Relaxed structures: P-4m2 AlInP2(100) [zincblende (110)] on R-3m LaCuO2(01-12)

6 cells of AlInP2(100) on 6 of LaCuO2(01-12), with [001] along [2-1-10]; the film is strained by +1.1% and +0.9% in the plane and −0.5% along its normal. The learned potential PET-MAD placed the film on the substrate, for up to three pairs of terminations. DFT then relaxed up to 6 Å on each side of the interface, with the rest of the substrate held and the rest of the film rigid, and the same atoms of each slab alone.

The interface (30 Al, 36 Cu, 30 In, 36 La, 72 O and 60 P atoms), relaxed in r2SCAN+rVV10:
264
Lattice="11.4957 0 0 0 12.1079 0 0 0 50.4" pbc="T T F"
O 0.004 4.649 6.885
O 3.836 4.649 6.885
O 7.668 4.649 6.885
O 0.004 10.703 6.885
O 3.836 10.703 6.885
O 7.668 10.703 6.885
La 1.92 5.849 7.369
La 5.751 5.849 7.369
La 9.583 5.849 7.369
La 1.92 11.903 7.369
La 5.751 11.903 7.369
La 9.583 11.903 7.369
Cu 0.006 2.964 7.46
Cu 3.838 2.964 7.46
Cu 7.67 2.964 7.46
Cu 0.006 9.018 7.46
Cu 3.838 9.018 7.46
Cu 7.67 9.018 7.46
O 0.005 1.242 7.964
O 3.837 1.242 7.964
O 7.669 1.242 7.964
O 0.005 7.296 7.964
O 3.837 7.296 7.964
O 7.669 7.296 7.964
O 1.921 5.856 9.719
O 5.753 5.856 9.719
O 9.585 5.856 9.719
O 1.921 11.91 9.719
O 5.753 11.91 9.719
O 9.585 11.91 9.719
La 0 1.182 10.363
La 3.832 1.182 10.363
La 7.664 1.182 10.363
Cu 1.92 4.185 10.388
Cu 5.752 4.185 10.388
Cu 9.584 4.185 10.388
La 0 7.236 10.363
La 3.832 7.236 10.363
La 7.664 7.236 10.363
Cu 1.92 10.239 10.388
Cu 5.752 10.239 10.388
Cu 9.584 10.239 10.388
O 1.917 2.508 11.033
O 5.749 2.508 11.033
O 9.581 2.508 11.033
O 1.917 8.562 11.033
O 5.749 8.562 11.033
O 9.581 8.562 11.033
O 0 1.064 12.797
O 3.832 1.064 12.797
O 7.664 1.064 12.797
O 0 7.118 12.797
O 3.832 7.118 12.797
O 7.664 7.118 12.797
La 1.916 2.416 13.454
La 5.748 2.416 13.454
La 9.58 2.416 13.454
Cu 0 5.443 13.454
Cu 3.832 5.443 13.454
Cu 7.664 5.443 13.454
La 1.916 8.47 13.454
La 5.748 8.47 13.454
La 9.58 8.47 13.454
Cu 0 11.497 13.454
Cu 3.832 11.497 13.454
Cu 7.664 11.497 13.454
O 0 3.768 14.112
O 3.832 3.768 14.112
O 7.664 3.768 14.112
O 0 9.822 14.112
O 3.832 9.822 14.112
O 7.664 9.822 14.112
O 1.916 2.276 15.886
O 5.748 2.276 15.886
O 9.58 2.276 15.886
O 1.916 8.33 15.886
O 5.748 8.33 15.886
O 9.58 8.33 15.886
Cu 1.916 0.602 16.543
Cu 5.748 0.602 16.543
Cu 9.58 0.602 16.543
La 0 3.628 16.543
La 3.832 3.628 16.543
La 7.664 3.628 16.543
Cu 1.916 6.655 16.543
Cu 5.748 6.655 16.543
Cu 9.58 6.655 16.543
La 0 9.682 16.543
La 3.832 9.682 16.543
La 7.664 9.682 16.543
O 1.916 4.981 17.201
O 5.748 4.981 17.201
O 9.58 4.981 17.201
O 1.916 11.034 17.201
O 5.748 11.034 17.201
O 9.58 11.034 17.201
O 3.853 3.479 18.997
O 7.684 3.554 18.984
O 11.477 3.551 18.981
O 3.841 9.535 18.958
O 7.667 9.544 18.976
O 11.481 9.558 18.963
Cu 0.027 1.856 19.568
Cu 7.649 1.867 19.599
La 1.931 4.803 19.636
La 5.766 4.836 19.642
La 9.572 4.974 19.574
Cu 0.037 7.891 19.585
Cu 3.854 7.87 19.568
La 9.574 10.962 19.616
Cu 3.83 1.802 19.651
Cu 7.624 7.899 19.679
La 1.918 10.844 19.671
La 5.75 10.895 19.654
O 0.083 0.166 20.18
O 7.599 0.179 20.22
O 0.081 6.225 20.233
O 3.852 6.223 20.25
O 3.812 0.127 20.315
O 7.596 6.241 20.373
O 9.595 4.905 21.997
O 9.59 10.926 21.972
O 1.862 10.7 22.134
O 5.804 10.765 22.081
O 9.571 1.418 22.241
Cu 9.591 3.15 22.175
O 2.064 5.012 22.178
O 5.63 4.966 22.183
La 11.489 0.231 22.547
Cu 2.003 3.233 22.55
Cu 9.597 9.229 22.491
La 7.699 0.197 22.607
Cu 5.676 3.207 22.62
La 11.438 6.208 22.602
La 3.889 6.355 22.593
La 3.81 0.109 22.706
O 1.926 1.48 22.808
La 7.777 6.177 22.769
O 9.557 7.494 22.808
O 5.765 1.454 22.857
Cu 5.921 9.191 22.913
Cu 1.45 9.245 23.114
O 5.98 7.587 23.822
O 0.983 7.782 24.127
P 4.191 9.854 25.319
P 9.991 9.854 25.278
P 9.926 1.643 25.419
P 10.027 5.726 25.401
P 4.172 1.633 25.507
P 4.191 5.661 25.527
Al 5.442 7.758 25.506
Al 11.404 7.871 25.516
Al 5.256 3.647 25.961
Al 10.959 3.679 26.013
Al 5.215 11.765 26.169
Al 10.932 11.768 26.185
In 8.501 5.792 27.447
P 6.903 7.774 27.443
In 2.757 9.741 27.449
In 8.547 9.72 27.398
In 8.459 1.698 27.532
In 2.672 5.769 27.529
In 2.686 1.701 27.56
P 1.157 3.717 27.625
P 6.957 3.738 27.578
P 1.15 7.787 27.561
P 6.988 11.746 27.658
P 1.206 11.764 27.68
P 4.286 5.751 29.527
P 10.019 5.754 29.521
Al 5.626 7.762 29.51
P 4.291 9.768 29.52
P 10.013 9.762 29.522
P 4.298 1.71 29.552
P 10.032 1.698 29.551
Al 5.594 3.736 29.568
Al 11.315 3.729 29.593
Al 11.346 7.769 29.555
Al 5.588 11.783 29.597
Al 11.319 11.772 29.609
In 2.726 1.703 31.546
In 8.474 1.703 31.546
P 1.173 3.725 31.545
P 6.921 3.725 31.545
In 2.726 5.739 31.546
In 8.474 5.739 31.546
P 1.173 7.761 31.545
P 6.921 7.761 31.545
In 2.726 9.775 31.546
In 8.474 9.775 31.546
P 1.173 11.797 31.545
P 6.921 11.797 31.545
P 4.306 1.694 33.534
P 10.054 1.694 33.534
Al 5.602 3.715 33.534
Al 11.35 3.715 33.534
P 4.306 5.73 33.534
P 10.054 5.73 33.534
Al 5.602 7.751 33.534
Al 11.35 7.751 33.534
P 4.306 9.766 33.534
P 10.054 9.766 33.534
Al 5.602 11.787 33.534
Al 11.35 11.787 33.534
In 2.726 1.703 35.523
In 8.474 1.703 35.523
P 1.173 3.725 35.523
P 6.921 3.725 35.523
In 2.726 5.739 35.523
In 8.474 5.739 35.523
P 1.173 7.761 35.523
P 6.921 7.761 35.523
In 2.726 9.775 35.523
In 8.474 9.775 35.523
P 1.173 11.797 35.523
P 6.921 11.797 35.523
P 4.306 1.694 37.511
P 10.054 1.694 37.511
Al 5.602 3.715 37.512
Al 11.35 3.715 37.512
P 4.306 5.73 37.511
P 10.054 5.73 37.511
Al 5.602 7.751 37.512
Al 11.35 7.751 37.512
P 4.306 9.766 37.511
P 10.054 9.766 37.511
Al 5.602 11.787 37.512
Al 11.35 11.787 37.512
In 2.71 1.698 39.468
In 8.458 1.698 39.468
P 1.144 3.717 39.513
P 6.892 3.717 39.513
In 2.71 5.734 39.468
In 8.458 5.734 39.468
P 1.144 7.753 39.513
P 6.892 7.753 39.513
In 2.71 9.77 39.468
In 8.458 9.77 39.468
P 1.144 11.789 39.513
P 6.892 11.789 39.513
P 4.283 1.697 41.503
P 10.031 1.697 41.503
Al 5.577 3.715 41.542
Al 11.325 3.715 41.542
P 4.283 5.733 41.503
P 10.031 5.733 41.503
Al 5.577 7.751 41.542
Al 11.325 7.751 41.542
P 4.283 9.769 41.503
P 10.031 9.769 41.503
Al 5.577 11.787 41.542
Al 11.325 11.787 41.542
In 2.304 1.698 43.035
In 8.051 1.698 43.035
In 2.304 5.734 43.035
In 8.051 5.734 43.035
In 2.304 9.77 43.035
In 8.051 9.77 43.035
P 0.985 3.715 43.609
P 6.733 3.715 43.609
P 0.985 7.751 43.609
P 6.733 7.751 43.609
P 0.985 11.787 43.609
P 6.733 11.787 43.609

The strained slab of P-4m2 AlInP2(100) [zincblende (110)] alone (30 Al, 30 In and 60 P atoms), relaxed in r2SCAN+rVV10:
120
Lattice="11.4957 0 0 0 12.1079 0 0 0 32" pbc="T T F"
P 4.216 1.713 6.877
P 9.963 1.713 6.876
P 4.215 5.75 6.876
P 9.963 5.748 6.876
P 4.215 9.785 6.876
P 9.963 9.785 6.877
Al 5.239 3.734 7.534
Al 10.987 3.733 7.536
Al 5.239 7.77 7.534
Al 10.987 7.769 7.535
Al 5.239 11.805 7.534
Al 10.988 11.806 7.535
In 2.748 1.712 8.976
In 8.496 1.712 8.976
In 2.748 5.748 8.976
In 8.495 5.747 8.976
In 2.747 9.783 8.976
In 8.495 9.784 8.977
P 1.206 3.731 9.132
P 6.953 3.73 9.131
P 1.205 7.766 9.131
P 6.954 7.767 9.131
P 1.206 11.802 9.132
P 6.953 11.802 9.132
P 4.289 1.714 11.045
P 10.037 1.714 11.046
P 4.289 5.75 11.046
P 10.037 5.75 11.045
P 4.289 9.786 11.046
P 10.037 9.786 11.046
Al 5.593 3.732 11.1
Al 11.341 3.732 11.099
Al 5.593 7.768 11.099
Al 11.341 7.768 11.099
Al 5.592 11.804 11.1
Al 11.341 11.804 11.099
In 2.736 1.708 13.06
In 8.484 1.708 13.06
P 1.183 3.729 13.06
P 6.931 3.729 13.06
In 2.736 5.744 13.06
In 8.484 5.744 13.06
P 1.183 7.765 13.06
P 6.931 7.765 13.06
In 2.736 9.78 13.06
In 8.484 9.78 13.06
P 1.183 11.801 13.06
P 6.931 11.801 13.06
P 4.316 1.698 15.049
P 10.064 1.698 15.049
Al 5.612 3.719 15.049
Al 11.36 3.719 15.049
P 4.316 5.734 15.049
P 10.064 5.734 15.049
Al 5.612 7.755 15.049
Al 11.36 7.755 15.049
P 4.316 9.77 15.049
P 10.064 9.77 15.049
Al 5.612 11.791 15.049
Al 11.36 11.791 15.049
In 2.736 1.708 17.038
In 8.484 1.708 17.038
P 1.183 3.729 17.038
P 6.931 3.729 17.038
In 2.736 5.744 17.038
In 8.484 5.744 17.038
P 1.183 7.765 17.038
P 6.931 7.765 17.038
In 2.736 9.78 17.038
In 8.484 9.78 17.038
P 1.183 11.801 17.038
P 6.931 11.801 17.038
P 4.316 1.698 19.026
P 10.064 1.698 19.026
Al 5.612 3.719 19.027
Al 11.36 3.719 19.027
P 4.316 5.734 19.026
P 10.064 5.734 19.026
Al 5.612 7.755 19.027
Al 11.36 7.755 19.027
P 4.316 9.77 19.026
P 10.064 9.77 19.026
Al 5.612 11.791 19.027
Al 11.36 11.791 19.027
In 2.721 1.702 20.983
In 8.469 1.702 20.983
P 1.155 3.721 21.027
P 6.902 3.721 21.027
In 2.721 5.738 20.983
In 8.469 5.738 20.983
P 1.155 7.757 21.027
P 6.902 7.757 21.027
In 2.721 9.774 20.983
In 8.469 9.774 20.983
P 1.155 11.793 21.027
P 6.902 11.793 21.027
P 4.294 1.701 23.018
P 10.041 1.701 23.018
P 4.294 5.737 23.018
P 10.041 5.737 23.018
P 4.294 9.773 23.018
P 10.041 9.773 23.018
Al 5.588 3.719 23.056
Al 11.336 3.719 23.056
Al 5.588 7.755 23.056
Al 11.336 7.755 23.056
Al 5.588 11.791 23.056
Al 11.336 11.791 23.056
In 2.314 1.702 24.55
In 8.062 1.702 24.55
In 2.314 5.738 24.55
In 8.062 5.738 24.55
In 2.314 9.774 24.55
In 8.062 9.774 24.55
P 0.995 3.719 25.124
P 6.743 3.719 25.124
P 0.995 7.755 25.124
P 6.743 7.755 25.124
P 0.995 11.791 25.124
P 6.743 11.791 25.124

The interface (30 Al, 36 Cu, 30 In, 36 La, 72 O and 60 P atoms), relaxed in r2SCAN+rVV10:
264
Lattice="11.4957 0 0 0 12.1079 0 0 0 50.4" pbc="T T F"
O 0.004 4.649 6.856
O 3.836 4.649 6.856
O 7.668 4.649 6.856
O 0.004 10.703 6.856
O 3.836 10.703 6.856
O 7.668 10.703 6.856
La 1.92 5.849 7.34
La 5.751 5.849 7.34
La 9.583 5.849 7.34
La 1.92 11.903 7.34
La 5.751 11.903 7.34
La 9.583 11.903 7.34
Cu 0.006 2.964 7.431
Cu 3.838 2.964 7.431
Cu 7.67 2.964 7.431
Cu 0.006 9.018 7.431
Cu 3.838 9.018 7.431
Cu 7.67 9.018 7.431
O 0.005 1.242 7.935
O 3.837 1.242 7.935
O 7.669 1.242 7.935
O 0.005 7.296 7.935
O 3.837 7.296 7.935
O 7.669 7.296 7.935
O 1.921 5.856 9.69
O 5.753 5.856 9.69
O 9.585 5.856 9.69
O 1.921 11.91 9.69
O 5.753 11.91 9.69
O 9.585 11.91 9.69
La 0 1.182 10.334
La 3.832 1.182 10.334
La 7.664 1.182 10.334
La 0 7.236 10.334
La 3.832 7.236 10.334
La 7.664 7.236 10.334
Cu 1.92 4.185 10.359
Cu 5.752 4.185 10.359
Cu 9.584 4.185 10.359
Cu 1.92 10.239 10.359
Cu 5.752 10.239 10.359
Cu 9.584 10.239 10.359
O 1.917 2.508 11.004
O 5.749 2.508 11.004
O 9.581 2.508 11.004
O 1.917 8.562 11.004
O 5.749 8.562 11.004
O 9.581 8.562 11.004
O 0 1.064 12.768
O 3.832 1.064 12.768
O 7.664 1.064 12.768
O 0 7.118 12.768
O 3.832 7.118 12.768
O 7.664 7.118 12.768
La 1.916 2.416 13.425
La 5.748 2.416 13.425
La 9.58 2.416 13.425
Cu 0 5.443 13.425
Cu 3.832 5.443 13.425
Cu 7.664 5.443 13.425
La 1.916 8.47 13.425
La 5.748 8.47 13.425
La 9.58 8.47 13.425
Cu 0 11.497 13.425
Cu 3.832 11.497 13.425
Cu 7.664 11.497 13.425
O 0 3.768 14.083
O 3.832 3.768 14.083
O 7.664 3.768 14.083
O 0 9.822 14.083
O 3.832 9.822 14.083
O 7.664 9.822 14.083
O 1.916 2.276 15.857
O 5.748 2.276 15.857
O 9.58 2.276 15.857
O 1.916 8.33 15.857
O 5.748 8.33 15.857
O 9.58 8.33 15.857
Cu 1.916 0.602 16.514
Cu 5.748 0.602 16.514
Cu 9.58 0.602 16.514
La 0 3.628 16.514
La 3.832 3.628 16.514
La 7.664 3.628 16.514
Cu 1.916 6.655 16.514
Cu 5.748 6.655 16.514
Cu 9.58 6.655 16.514
La 0 9.682 16.514
La 3.832 9.682 16.514
La 7.664 9.682 16.514
O 1.916 4.981 17.172
O 5.748 4.981 17.172
O 9.58 4.981 17.172
O 1.916 11.034 17.172
O 5.748 11.034 17.172
O 9.58 11.034 17.172
O 3.843 3.49 18.938
O 11.491 3.523 18.935
O 11.469 9.576 18.948
O 7.666 3.504 18.954
O 3.85 9.545 18.969
O 7.637 9.612 18.959
Cu 0.03 1.847 19.536
La 9.553 11.002 19.541
Cu 3.812 1.837 19.603
La 1.93 4.815 19.643
La 5.745 4.854 19.629
La 9.579 4.91 19.59
Cu 0.017 7.897 19.576
Cu 3.836 7.877 19.635
Cu 7.632 7.929 19.585
La 1.917 10.841 19.63
La 5.726 10.952 19.627
Cu 7.631 1.86 19.67
O 0.062 0.17 20.157
O 0.083 6.213 20.204
O 7.611 6.239 20.206
O 3.777 0.191 20.3
O 7.6 0.186 20.339
O 3.813 6.22 20.326
O 9.615 10.895 21.924
O 9.579 4.789 21.958
O 1.927 4.682 22.102
O 5.773 4.759 22.051
Cu 9.617 9.145 22.147
O 1.963 10.919 22.141
O 5.604 10.932 22.11
O 9.587 7.416 22.293
Cu 9.538 3.079 22.43
La 11.418 0.177 22.523
La 7.712 6.199 22.582
La 11.479 6.188 22.583
La 7.73 0.009 22.717
La 3.77 0.283 22.683
Cu 5.892 3.088 22.671
La 3.821 6.168 22.728
Cu 5.748 9.236 22.678
O 9.496 1.367 22.844
Cu 1.849 9.225 22.761
Cu 1.8 3.076 22.897
O 5.821 7.496 22.935
O 1.877 7.478 23.074
O 5.932 1.434 23.417
O 1.658 1.443 23.708
P 10.338 3.517 25.321
P 4.281 3.599 25.418
P 10.252 7.461 25.436
P 10.404 11.605 25.393
P 4.418 11.523 25.546
In 0.479 1.577 25.557
In 5.753 1.566 25.579
P 4.326 7.47 25.597
In 5.809 9.452 25.612
In 0.226 9.481 25.656
In 5.716 5.495 26.092
In 0.084 5.479 26.154
P 7.701 1.483 27.281
Al 9.089 3.449 27.347
P 7.721 9.567 27.323
Al 9.071 11.587 27.345
Al 9.033 7.563 27.443
P 2.009 1.48 27.543
Al 3.275 3.494 27.544
P 7.787 5.493 27.454
P 1.942 9.552 27.514
Al 3.24 7.564 27.639
Al 3.266 11.55 27.558
P 2.01 5.52 27.669
In 6.214 1.475 29.404
In 6.197 9.581 29.424
P 10.274 11.587 29.447
In 0.368 1.476 29.482
P 4.631 3.486 29.505
P 10.284 3.475 29.458
In 6.166 5.511 29.494
P 4.643 7.557 29.544
P 10.295 7.553 29.487
In 0.345 9.58 29.496
P 4.622 11.578 29.511
In 0.311 5.507 29.573
P 1.969 1.483 31.472
P 7.717 1.483 31.472
Al 3.265 3.503 31.472
Al 9.013 3.503 31.472
P 1.969 5.519 31.472
P 7.717 5.519 31.472
Al 3.265 7.539 31.472
Al 9.013 7.539 31.472
P 1.969 9.555 31.472
P 7.717 9.555 31.472
Al 3.265 11.575 31.472
Al 9.013 11.575 31.472
In 0.389 1.492 33.461
In 6.137 1.492 33.461
P 4.584 3.514 33.461
P 10.332 3.514 33.461
In 0.389 5.528 33.461
In 6.137 5.528 33.461
P 4.584 7.55 33.461
P 10.332 7.55 33.461
In 0.389 9.564 33.461
In 6.137 9.564 33.461
P 4.584 11.586 33.461
P 10.332 11.586 33.461
P 1.969 1.483 35.45
P 7.717 1.483 35.45
Al 3.265 3.503 35.45
Al 9.013 3.503 35.45
P 1.969 5.519 35.45
P 7.717 5.519 35.45
Al 3.265 7.539 35.45
Al 9.013 7.539 35.45
P 1.969 9.555 35.45
P 7.717 9.555 35.45
Al 3.265 11.575 35.45
Al 9.013 11.575 35.45
In 0.389 1.492 37.439
In 6.137 1.492 37.439
P 4.584 3.514 37.438
P 10.332 3.514 37.438
In 0.389 5.528 37.439
In 6.137 5.528 37.439
P 4.584 7.55 37.438
P 10.332 7.55 37.438
In 0.389 9.564 37.439
In 6.137 9.564 37.439
P 4.584 11.586 37.438
P 10.332 11.586 37.438
Al 3.247 3.517 39.399
Al 8.995 3.517 39.399
Al 3.247 7.553 39.399
Al 8.995 7.553 39.399
Al 3.247 11.589 39.399
Al 8.995 11.589 39.399
P 1.943 1.499 39.454
P 7.691 1.499 39.454
P 1.943 5.535 39.454
P 7.691 5.535 39.454
P 1.943 9.571 39.454
P 7.691 9.571 39.454
P 4.607 3.515 41.369
P 10.355 3.515 41.369
P 4.607 7.551 41.369
P 10.355 7.551 41.369
P 4.607 11.587 41.369
P 10.355 11.587 41.369
In 0.401 1.496 41.523
In 6.149 1.496 41.523
In 0.401 5.532 41.523
In 6.149 5.532 41.523
In 0.401 9.568 41.523
In 6.149 9.568 41.523
Al 2.892 3.519 42.965
Al 8.639 3.519 42.965
Al 2.892 7.555 42.965
Al 8.639 7.555 42.965
Al 2.892 11.591 42.965
Al 8.639 11.591 42.965
P 1.866 1.498 43.624
P 7.614 1.498 43.624
P 1.866 5.534 43.624
P 7.614 5.534 43.624
P 1.866 9.57 43.624
P 7.614 9.57 43.624

The strained slab of P-4m2 AlInP2(100) [zincblende (110)] alone (30 Al, 30 In and 60 P atoms), relaxed in r2SCAN+rVV10:
120
Lattice="11.4957 0 0 0 12.1079 0 0 0 32" pbc="T T F"
P 4.391 3.549 6.871
P 10.139 3.548 6.871
P 4.391 7.584 6.871
P 10.139 7.584 6.871
P 4.391 11.62 6.871
P 10.139 11.62 6.871
In 5.72 1.53 7.435
In 11.468 1.53 7.435
In 5.72 5.566 7.435
In 11.468 5.566 7.436
In 5.72 9.602 7.435
In 11.468 9.602 7.435
Al 3.249 3.549 8.939
Al 8.997 3.548 8.939
Al 3.249 7.584 8.939
Al 8.997 7.584 8.939
Al 3.249 11.62 8.939
Al 8.997 11.62 8.939
P 1.946 1.531 8.978
P 7.693 1.531 8.977
P 1.946 5.567 8.978
P 7.694 5.566 8.978
P 1.946 9.602 8.978
P 7.694 9.602 8.978
In 0.362 1.531 11.001
In 6.11 1.531 11.001
P 4.547 3.549 10.976
P 10.295 3.549 10.977
In 0.362 5.567 11.001
In 6.11 5.567 11.001
P 4.547 7.585 10.977
P 10.295 7.585 10.977
In 0.362 9.603 11.001
In 6.11 9.603 11.001
P 4.547 11.621 10.977
P 10.295 11.621 10.976
P 1.953 1.527 12.973
P 7.701 1.527 12.973
Al 3.249 3.548 12.973
Al 8.996 3.548 12.973
P 1.953 5.563 12.973
P 7.701 5.563 12.973
Al 3.249 7.584 12.973
Al 8.996 7.584 12.973
P 1.953 9.599 12.973
P 7.701 9.599 12.973
Al 3.249 11.62 12.973
Al 8.996 11.62 12.973
In 0.373 1.537 14.962
In 6.121 1.537 14.962
P 4.568 3.559 14.962
P 10.315 3.559 14.962
In 0.373 5.573 14.962
In 6.121 5.573 14.962
P 4.568 7.595 14.962
P 10.315 7.595 14.962
In 0.373 9.609 14.962
In 6.121 9.609 14.962
P 4.568 11.63 14.962
P 10.315 11.63 14.962
P 1.953 1.527 16.951
P 7.701 1.527 16.951
Al 3.249 3.548 16.951
Al 8.996 3.548 16.951
P 1.953 5.563 16.951
P 7.701 5.563 16.951
Al 3.249 7.584 16.951
Al 8.996 7.584 16.951
P 1.953 9.599 16.951
P 7.701 9.599 16.951
Al 3.249 11.62 16.951
Al 8.996 11.62 16.951
In 0.373 1.537 18.94
In 6.121 1.537 18.94
P 4.568 3.559 18.94
P 10.315 3.559 18.94
In 0.373 5.573 18.94
In 6.121 5.573 18.94
P 4.568 7.595 18.94
P 10.315 7.595 18.94
In 0.373 9.609 18.94
In 6.121 9.609 18.94
P 4.568 11.63 18.94
P 10.315 11.63 18.94
Al 3.231 3.562 20.9
Al 8.979 3.562 20.9
Al 3.231 7.597 20.9
Al 8.979 7.597 20.9
Al 3.231 11.633 20.9
Al 8.979 11.633 20.9
P 1.926 1.543 20.955
P 7.674 1.543 20.955
P 1.926 5.579 20.955
P 7.674 5.579 20.955
P 1.926 9.615 20.955
P 7.674 9.615 20.955
P 4.59 3.559 22.87
P 10.338 3.559 22.87
P 4.59 7.595 22.87
P 10.338 7.595 22.87
P 4.59 11.631 22.87
P 10.338 11.631 22.87
In 0.385 1.541 23.024
In 6.133 1.541 23.024
In 0.385 5.577 23.024
In 6.133 5.577 23.024
In 0.385 9.613 23.024
In 6.133 9.613 23.024
Al 2.875 3.563 24.467
Al 8.623 3.563 24.467
Al 2.875 7.599 24.467
Al 8.623 7.599 24.467
Al 2.875 11.635 24.467
Al 8.623 11.635 24.467
P 1.85 1.542 25.125
P 7.598 1.542 25.125
P 1.85 5.578 25.125
P 7.598 5.578 25.125
P 1.85 9.614 25.125
P 7.598 9.614 25.125
